Relaxed surfaces of NaIrO3 (Cmcm)

Miller indices refer to the conventional cell with roughly a = 3.1 Å, b = 10.1 Å, c = 7.2 Å. A slab's termination, or an adsorbate's site, needn't be the most stable one. Unless it was free, the lattice is the bulk crystal's, which may come from another functional.

A (131) slab (10 Ir, 10 Na and 30 O atoms, net moment 3.2 μB), relaxed in r2SCAN+rVV10 with the first 20 atoms held:
50
Lattice="6.8064 0 0 2.0635 7.4812 0 0 0 25.4545" pbc="T T F"
Ir 2.679 2.035 10.706
O 0.784 2.326 11.156
O 4.574 5.932 11.583
O 3.223 3.584 11.718
Na 5.559 3.566 11.776
Ir 2.679 5.434 11.783
O 2.135 7.284 11.848
Na 6.606 7.302 11.79
O 7.591 4.936 11.983
O 2.511 1.061 12.409
Ir 0.616 1.352 12.86
O 5.527 1.644 13.31
O 2.511 5.249 13.737
O 1.16 2.902 13.872
Na 3.495 2.883 13.93
Ir 7.422 4.752 13.937
Na 4.543 6.62 13.944
O 6.878 6.601 14.002
O 5.527 4.254 14.137
O 0.447 0.378 14.563
O 8.293 6.398 6.751
O 4.222 1.206 7.34
Na 1.89 1.315 7.552
Na 3.12 4.94 7.563
Ir 6.906 6.959 7.633
O 5.014 6.343 7.695
O 6.597 2.413 7.92
Ir 4.902 2.659 8.532
O 2.91 2.976 8.934
O 6.744 6.471 9.448
O 5.379 4.247 9.551
Na 7.677 4.171 9.648
O 2.176 0.471 9.666
Ir 4.774 6.08 9.653
Na 6.661 0.579 9.776
O 2.86 5.635 9.815
O 4.553 1.743 10.238
Ir 5.391 0.682 15.029
O 3.496 0.86 15.595
O 7.233 4.551 15.831
O 3.585 3.643 16.005
Na 1.508 2.228 16.098
O 5.952 2.19 16.079
Ir 5.328 4.032 16.192
Na 2.377 5.751 16.194
O 4.664 5.961 16.213
O 7.431 7.222 16.763
Ir 5.615 7.193 17.23
O 5.753 4.173 17.873
O 3.036 0.033 18.805

A (130) slab (10 Ir, 10 Na and 30 O atoms, net moment 2.1 μB), relaxed in r2SCAN+rVV10:
50
Lattice="6.8064 0 0 0 7.1319 0 0 0 24.9732" pbc="T T F"
Na 1.882 1.783 7.407
O 6.636 0.352 7.465
O 4.346 1.783 7.489
O 6.636 3.214 7.465
Ir 4.952 0.052 8.053
Ir 4.952 3.514 8.053
Na 1.037 5.349 8.118
O 2.986 3.946 8.326
O 2.986 6.752 8.326
O 5.437 5.349 8.371
O 2.192 1.783 9.738
Na 6.689 1.783 9.732
O 4.593 0.378 9.929
O 4.593 3.188 9.929
Ir 2.702 3.577 10.228
Ir 2.702 7.121 10.228
O 0.8 3.968 10.562
O 0.8 6.73 10.562
O 3.246 5.349 10.739
Na 5.62 5.349 10.741
O 0.058 1.783 12.002
Na 4.519 1.783 11.965
O 2.506 0.413 12.163
O 2.506 3.153 12.163
Ir 0.616 0 12.487
Ir 0.616 3.566 12.487
O 5.532 3.979 12.811
O 5.532 6.719 12.811
O 1.174 5.349 12.971
Na 3.519 5.349 13.008
Na 2.418 1.783 14.232
O 4.792 1.783 14.234
O 0.432 0.402 14.412
O 0.432 3.164 14.412
Ir 5.336 0.011 14.745
Ir 5.336 3.555 14.745
O 3.445 3.944 15.045
O 3.445 6.754 15.045
Na 1.349 5.349 15.241
O 5.846 5.349 15.236
O 5.052 0.38 16.647
O 2.601 1.783 16.602
O 5.052 3.186 16.647
Na 0.195 1.783 16.855
Ir 3.086 3.618 16.92
Ir 3.086 7.08 16.92
O 1.402 3.918 17.508
O 3.692 5.349 17.484
O 1.402 6.78 17.508
Na 6.156 5.349 17.566

A (133) slab (14 Ir, 14 Na and 42 O atoms, net moment 5 μB), relaxed in r2SCAN+rVV10 with the first 24 atoms held:
70
Lattice="6.8064 0 0 -0.6159 9.8393 0 0 0 25.8011" pbc="T T F"
O 4.911 7.819 11.267
O 0.784 1.521 11.516
Ir 2.679 2.056 11.554
O 4.574 2.591 11.592
O -0.168 6.133 11.84
O 0.544 8.704 12.323
Na -0.2 3.733 12.378
O 2.135 3.691 12.422
Ir 4.743 6.198 12.373
Na 2.879 8.662 12.367
O 2.848 6.262 12.905
Ir 0.616 0.5 13.192
O 2.511 1.035 13.229
O 4.911 9.804 13.154
O 4.574 4.576 13.478
Na 4.543 2.176 14.016
Ir 2.679 4.641 14.01
Na 0.816 7.106 14.005
O 5.287 7.148 13.961
O 0.072 2.134 14.06
O 0.784 4.706 14.543
O 2.848 8.247 14.792
Ir 4.743 8.782 14.829
O -0.168 9.317 14.867
O 3.795 2.248 6.342
O 6.471 5.332 6.385
Na 3.075 4.289 6.979
O 2.324 0.09 7.363
Na 6.025 8.879 7.626
Ir 4.025 1.184 7.69
Ir -0.05 5.293 8.094
O 4.817 4.72 8.251
O 1.725 5.487 8.384
O 3.899 9.272 8.454
O 5.277 1.989 8.859
O 6.212 6.939 9.052
Ir 2.042 9.387 9.126
Na 0.787 2.097 9.239
Na 3.862 6.874 9.216
O 0.133 9.438 9.594
O -0.213 4.217 9.777
O 2.833 3.043 9.853
Ir 4.718 3.646 9.878
O 1.921 7.737 10.225
Ir 0.001 7.766 10.726
O 3.248 0.382 10.767
Na 5.566 0.431 10.758
Na 1.837 5.294 10.787
O 4.164 5.258 10.802
O 2.512 3.016 15.096
Na 5.517 5.492 15.453
O 4.812 0.618 15.646
O 3.144 5.663 15.554
Na 2.496 0.618 15.745
Ir 0.629 3.017 15.658
O 5.603 3.109 16.284
O 0.686 6.803 16.459
Ir 2.658 7.339 16.528
O 4.575 7.783 16.524
O 0.451 1.426 16.719
O 1.307 3.866 17.328
Ir 5.386 1.352 17.392
Na 3.586 4.125 17.439
Na -0.219 8.752 17.391
O 2.109 8.801 17.376
O 3.742 1.867 17.719
Ir 0.559 5.482 17.799
O 2.431 6.111 18.013
O 6.015 0.394 18.685
O 6.04 5.472 18.864

A (114) slab (14 Ir, 14 Na and 42 O atoms, net moment 4.1 μB), relaxed in r2SCAN+rVV10:
70
Lattice="5.2536 0 0 -1.689 13.7103 0 0 0 26.7788" pbc="T T F"
O 4.544 3.962 7.128
O 0.728 11.618 8.155
Na 1.992 1.154 8.491
Ir -0.007 3.853 8.682
O 1.563 4.669 8.738
O 5.145 0.254 8.894
O 0.021 8.938 8.971
O 3.698 2.565 9.084
Ir 1.352 10.386 9.178
Na 3.21 6.619 9.283
O 2.414 8.789 9.479
O 0.671 2.514 10.049
Na -0.711 12.32 10.04
Ir 4.45 1.222 10.244
O 4.518 4.889 10.208
Ir 0.857 8.137 10.448
O 2.529 11.274 10.357
O 2.867 0.046 10.483
Na 2.466 3.978 10.815
O 1.586 6.359 11.026
O -0.744 7.326 11.216
Na 3.697 9.621 11.564
O 3.407 13.584 11.599
O 3.776 2.278 11.771
Ir 1.816 12.433 11.833
Ir -0.006 5.573 11.865
O 0.276 11.173 11.964
O 1.628 8.692 12.126
Na 1.56 1.521 12.257
O 0.69 3.818 12.486
O 3.667 4.803 12.785
Na 2.859 7.046 13.066
O 2.495 11.077 13.088
O 1.123 13.516 13.239
Ir 4.362 3.065 13.389
Ir 0.891 9.92 13.389
O 0.659 6.323 13.54
O -0.713 8.763 13.691
Na -1.077 12.794 13.713
O 5.058 1.326 13.993
O 2.782 2.311 14.292
Na 1.911 4.609 14.522
O 0.155 11.148 14.653
O 1.506 8.666 14.814
Ir 3.477 0.557 14.913
Ir -0.034 7.407 14.946
O -0.304 3.851 15.007
O 3.629 6.255 15.18
Na 3.339 10.219 15.215
O 2.526 12.514 15.563
O 0.196 13.481 15.753
Na 1.005 2.152 15.963
O 0.604 6.083 16.295
Ir 0.925 11.703 16.331
O -0.747 8.565 16.422
Ir 4.274 4.907 16.535
O 4.207 1.24 16.57
O 2.8 3.616 16.73
Na 2.493 7.519 16.739
O -0.631 11.05 17.3
Na -1.428 13.221 17.496
Ir 0.43 9.454 17.601
O -0.226 3.564 17.695
O 1.761 10.901 17.808
O 3.58 5.876 17.885
O 1.909 1.46 18.041
Ir 3.479 2.277 18.096
Na 1.479 4.975 18.288
O 1.054 8.222 18.624
O 4.18 2.167 19.651

A (111) slab (8 Ir, 8 Na and 24 O atoms, net moment 5.6 μB), relaxed in r2SCAN+rVV10 with the first 16 atoms held:
40
Lattice="5.2536 0 0 0.8911 7.7093 0 0 0 25.9731" pbc="T T F"
O 3.658 7.217 11.075
O 2.798 4.677 11.479
Na 1.057 3.004 11.948
Ir 3.471 1.076 11.951
Na 1.523 6.857 11.954
O 5.035 5.184 12.423
O 4.176 2.644 12.826
O 1.907 1.032 13.147
Ir 3.471 4.375 13.305
O 4.144 0.008 13.463
O 2.767 6.105 13.783
O 1.907 3.565 14.187
Na 5.419 1.893 14.656
Na 5.886 5.745 14.662
Ir 3.471 7.673 14.659
O 4.144 4.072 15.131
O 5.948 6.709 6.498
O 4.841 2.651 7.577
Ir 5.18 6.853 7.994
O 3.373 0.709 8.299
O 3.698 5.801 8.782
Ir 4.364 2.308 9.181
Na 1.981 4.193 9.207
Na 1.467 0.267 9.354
O 0.719 6.159 9.59
O 5.14 3.733 10.149
O 2.791 2.107 10.377
Ir 4.358 5.478 10.597
O 4.976 1.1 10.68
O 3.332 1.501 15.57
O 1.958 7.567 15.926
Ir 2.572 3.208 16.09
O 4.275 6.752 16.303
O 0.95 2.618 16.567
O 1.8 5.032 16.565
Na 4.723 0.996 17.302
Na 5.075 4.583 17.306
Ir 2.741 6.413 17.36
O 3.552 3.099 17.599
O 2.735 6.605 19.053

A (152) slab (14 Ir, 14 Na and 42 O atoms, net moment 5.3 μB), relaxed in r2SCAN+rVV10:
70
Lattice="8.858 0 0 4.1729 8.1466 0 0 0 24.6832" pbc="T T F"
O 3.03 0.351 6.427
Na 3.846 6.353 7.391
O 7.855 5.611 7.627
O 10.402 6.872 7.56
O 4.543 2.78 7.689
Ir 3.681 1.116 7.797
O 9.313 3.348 7.777
Ir 9.535 5.106 7.954
Na 6.758 3.591 8.055
O 2.649 4.627 8.061
Na 9.4 1.228 8.953
O 6.882 1.493 8.984
O 4.327 0.026 9.155
Ir 3.836 3.783 9.249
O 5.099 5.295 9.22
O 2.752 2.124 9.256
Ir 10.454 7.754 9.306
O 12.342 7.359 9.431
O 9.751 5.934 9.675
Na 7.25 6.332 9.768
O 4.967 2.802 10.515
O 7.444 4.104 10.501
Na 9.972 3.655 10.611
Ir 6.786 2.269 10.791
O 3.175 4.842 10.786
Ir 4.437 6.364 10.781
O 5.711 7.881 10.832
O 8.647 1.792 11.039
O 6.188 0.428 11.086
Na 3.677 0.878 11.203
O 5.497 5.359 12.046
Na 10.45 6.257 12.051
O 7.952 6.718 12.066
Ir 0.812 0.793 12.342
Ir 7.328 4.867 12.342
O 12.572 7.437 12.275
O 2.084 2.296 12.408
O 6.703 3.015 12.617
Na 4.205 3.476 12.632
O 9.158 4.374 12.637
Na 6.805 0.709 13.48
O 4.295 1.159 13.598
O 6.009 7.941 13.644
O 8.944 1.852 13.852
Ir 10.219 3.369 13.902
O 2.623 4.891 13.898
Ir 7.87 7.464 13.892
Na 4.683 6.078 14.073
O 7.211 5.629 14.183
O 9.689 6.931 14.168
Na 7.405 3.402 14.915
O 4.905 3.799 15.008
O 2.314 2.374 15.253
Ir 4.201 1.979 15.377
Ir 10.819 5.951 15.435
O 11.904 7.61 15.427
O 6.155 1.561 15.528
O 9.556 4.438 15.463
O 3.601 0.094 15.699
Na 1.082 0.359 15.731
O 3.149 5.106 16.622
Na 7.897 6.143 16.628
Ir 5.121 4.628 16.729
Ir 6.802 0.471 16.886
O 5.342 6.386 16.907
O 10.112 6.954 16.994
O 4.253 2.862 17.123
O 6.8 4.123 17.056
Na 1.952 3.381 17.292
O 7.452 1.236 18.256

A (112) slab (10 Ir, 10 Na and 30 O atoms, net moment 1.2 μB), relaxed in r2SCAN+rVV10:
50
Lattice="5.2536 0 0 1.7823 9.2272 0 0 0 26.4646" pbc="T T F"
O 2.98 1.551 7.439
O 6.181 5.999 7.497
O 0.484 1.172 7.721
Na 3.268 8.504 8.171
Ir 4.198 1.073 8.566
Ir 5.311 5.673 8.922
Na 1.85 2.785 9.142
O 3.772 4.465 9.305
O 4.337 7.113 9.591
O 6.682 8.702 9.737
O 2.725 0.537 9.802
O 5.056 2.065 10.057
O 6.03 4.53 10.255
Na 2.396 6.476 10.596
Ir 4.367 3.609 10.963
Ir 5.207 8.349 10.953
Na 1.043 0.892 11.553
O 2.763 2.642 11.58
O 3.709 5.149 11.934
O 5.902 6.823 12.054
O 3.652 7.879 12.082
O 4.175 0.274 12.288
O 5.025 2.809 12.642
Na 1.53 4.569 12.686
Ir 3.471 1.798 13.232
Ir 4.362 6.411 13.232
O 1.917 0.786 13.823
Na 1.941 8.253 13.779
O 2.767 3.321 14.176
O 5.073 4.944 14.383
O 2.823 5.999 14.411
O 5.016 7.673 14.531
O 4.18 0.953 14.885
Na 0.646 2.703 14.911
Ir 3.518 4.474 15.511
Ir 4.358 9.213 15.502
Na 6.329 6.346 15.868
O 2.695 8.292 16.209
O 1.887 1.53 16.407
O 4.217 3.058 16.663
O 2.043 4.121 16.728
O 4.388 5.709 16.874
O 4.953 8.357 17.159
Na 5.092 0.81 17.322
Ir 3.414 7.149 17.542
Ir 2.745 2.523 17.898
Na 5.457 4.318 18.293
O 1.205 2.423 18.744
O 3.963 2.044 19.025
O 2.544 6.823 18.968

A (114) slab (14 Ir, 14 Na and 42 O atoms, net moment 0.4 μB), relaxed in r2SCAN+rVV10:
70
Lattice="5.2536 0 0 -1.689 13.7103 0 0 0 25.1264" pbc="T T F"
O 4.11 0.466 6.782
O 1.893 6.947 6.932
Na 3.032 3.474 7.668
O 1.038 9.864 7.839
O 0.86 2.657 8.111
Ir 1.019 6.3 8.235
Ir 2.456 13.239 8.197
O -0.531 5.059 8.284
Na -1.141 9.289 8.338
O 3.175 11.425 8.604
O 0.918 12.349 8.804
O 1.751 4.841 9.195
O 0.018 7.445 9.307
Na 1.936 1.019 9.368
Ir 1.618 10.544 9.376
Ir 0.136 3.622 9.459
O 5.172 0.102 9.634
O 3.773 2.513 9.699
O 2.364 8.794 9.993
Na 3.347 6.481 10.066
O 0.106 9.83 10.411
Na -0.69 12.104 10.706
O 0.751 2.349 10.846
O -0.531 4.752 10.928
Ir 0.833 8.1 11.046
Ir 4.4 1.228 11.103
O 2.266 11.33 11.078
O 2.798 0.085 11.294
Na 2.469 4.028 11.484
O 1.572 6.33 11.612
O -0.722 7.289 11.918
Na 3.664 9.657 12.122
O 3.411 13.549 12.303
O 3.654 2.328 12.482
Ir 0 5.565 12.563
O 1.599 8.801 12.645
Ir 1.782 12.42 12.563
O 0.154 11.291 12.823
Na 1.589 1.472 13.005
O 0.722 3.84 13.209
O 3.682 4.799 13.514
Na 2.784 7.102 13.642
O 2.456 11.045 13.833
Ir 0.853 9.902 14.023
O 1.299 13.51 14.049
Ir 4.421 3.03 14.08
O 0.531 6.378 14.199
O -0.751 8.78 14.28
Na -0.999 12.736 14.42
O -0.106 1.3 14.716
O 2.89 2.335 15.134
Na 1.907 4.649 15.06
O 1.481 8.617 15.428
O 0.081 11.028 15.493
Ir -0.136 7.508 15.667
Ir 3.635 0.586 15.75
O -0.018 3.685 15.819
Na 3.318 10.11 15.758
O 3.503 6.289 15.931
O 2.646 12.491 16.323
O 0.389 13.414 16.523
Na 1.141 1.841 16.789
O 0.531 6.071 16.842
Ir 4.235 4.829 16.892
Ir 1.109 11.601 16.929
O -0.86 8.473 17.015
O 4.216 1.266 17.288
Na 2.222 7.655 17.458
O 3.361 4.183 18.194
O 1.144 10.664 18.344

A (113) slab (12 Ir, 12 Na and 36 O atoms, net moment 2.3 μB), relaxed in r2SCAN+rVV10 with the first 22 atoms held:
60
Lattice="5.2536 0 0 2.6734 11.3131 0 0 0 25.6826" pbc="T T F"
O 5.44 8.059 10.891
O 1.564 5.629 11.101
O 2.455 9.627 11.381
Na 1.948 1.67 11.486
Ir 5.254 4.496 11.488
Na 3.305 7.322 11.489
O 5.472 10.678 11.594
O 3.69 3.363 11.874
O 5.067 0.933 12.084
Ir 6.145 9.016 12.41
O 4.549 5.786 12.736
O 5.926 3.356 12.946
O 6.818 7.355 13.226
Ir 4.362 2.224 13.333
Na 2.414 5.049 13.335
Na 3.73 10.711 13.331
O 4.581 8.405 13.44
O 2.798 1.091 13.72
O 6.849 9.974 13.93
Ir 5.254 6.744 14.256
O 3.658 3.514 14.582
O 5.035 1.084 14.792
O 2.669 9.643 6.588
O 0.804 1.924 7.161
Na 2.444 0.707 7.904
Na 3.815 6.107 7.865
Ir 7.1 9.145 7.989
O 4.119 3.744 8.115
O 5.508 7.976 8.231
O 1.553 5.543 8.359
Ir 5.145 2.372 8.568
O 6.168 10.414 8.984
O 2.547 7.821 9.149
O 0.571 0.599 9.39
Ir 6.166 6.707 9.586
O 3.653 1.656 9.711
Na 2.705 4.068 9.846
Na 4.195 9.602 9.808
O 4.561 5.656 10.036
O 5.889 3.142 10.247
Ir 4.354 0.03 10.56
Na 1.545 2.711 15.147
Na 2.841 8.437 15.102
O 6.024 5.119 15.153
Ir 6.146 11.235 15.198
O 3.677 6.082 15.254
O 4.647 10.071 15.665
O 6.027 7.674 15.8
Ir 4.434 4.42 16.071
O 2.76 1.258 16.525
O 6.82 10.172 16.645
Na 2.037 6.044 17.002
O 2.858 3.859 17.097
Na 0.775 0.086 17.168
O 3.756 8.123 17.247
Ir 5.348 8.901 17.191
Ir 3.952 2.338 17.544
O 5.268 3.857 17.637
O 4.668 1.293 18.698
O 6.098 8.868 18.729

A (132) slab (12 Ir, 12 Na and 36 O atoms, net moment 3.1 μB), relaxed in r2SCAN+rVV10 with the first 20 atoms held:
60
Lattice="6.8064 0 0 -2.6794 8.443 0 0 0 25.4324" pbc="T T F"
O 3.223 1.834 11.227
Na 5.559 1.801 11.279
O -0.168 7.66 11.252
O 4.574 4.138 11.695
O 0.784 3.073 11.829
Ir 2.679 3.606 11.762
Ir -2.064 7.827 11.762
Na -0.2 5.41 12.245
O 2.135 5.378 12.297
O 2.848 7.994 12.272
O 1.16 0.624 13.136
Na 3.495 0.592 13.187
O 4.574 6.451 13.161
O 2.511 2.929 13.604
O 5.527 1.864 13.737
Ir 0.616 2.396 13.67
Ir 2.679 6.618 13.67
O 0.072 4.168 14.205
Na 4.543 4.201 14.154
O 0.784 6.785 14.18
O 5.186 2.161 6.428
O 0.664 4.346 7.299
Na 2.967 4.64 7.355
O 1.882 6.643 7.852
Ir 4.589 2.067 8.011
O 5.028 5.462 8.015
Ir 0.214 5.926 8.019
O 2.751 1.895 8.359
Na 3.934 7.776 8.363
O -0.459 7.722 8.481
O 4.573 0.568 9.338
O 5.439 3.04 9.35
Na 0.923 3.09 9.361
Ir 2.66 0.56 9.827
O -0.136 5.324 9.805
O 2.888 4.287 9.894
Ir 4.762 4.866 9.873
O 0.78 0.74 10.32
O 4.184 6.623 10.36
Na 1.892 6.7 10.405
Na -1.276 7.745 15.028
O 2.515 5.262 15.113
O 3.238 7.822 15.072
O 0.408 1.715 15.539
O 3.431 0.678 15.628
Ir 5.339 1.135 15.559
Ir 0.635 5.442 15.605
Na 2.372 2.911 16.072
O 4.663 2.962 16.083
O -1.278 5.434 16.095
O 1.075 6.723 16.952
O 0.545 4.107 17.073
Na 3.488 6.669 17.07
Ir 3.081 0.076 17.413
O 5.073 0.54 17.417
Ir 5.512 3.934 17.422
O -1.266 7.802 17.581
Na 0.328 1.362 18.077
O 2.631 1.656 18.133
O 4.915 3.841 19.004
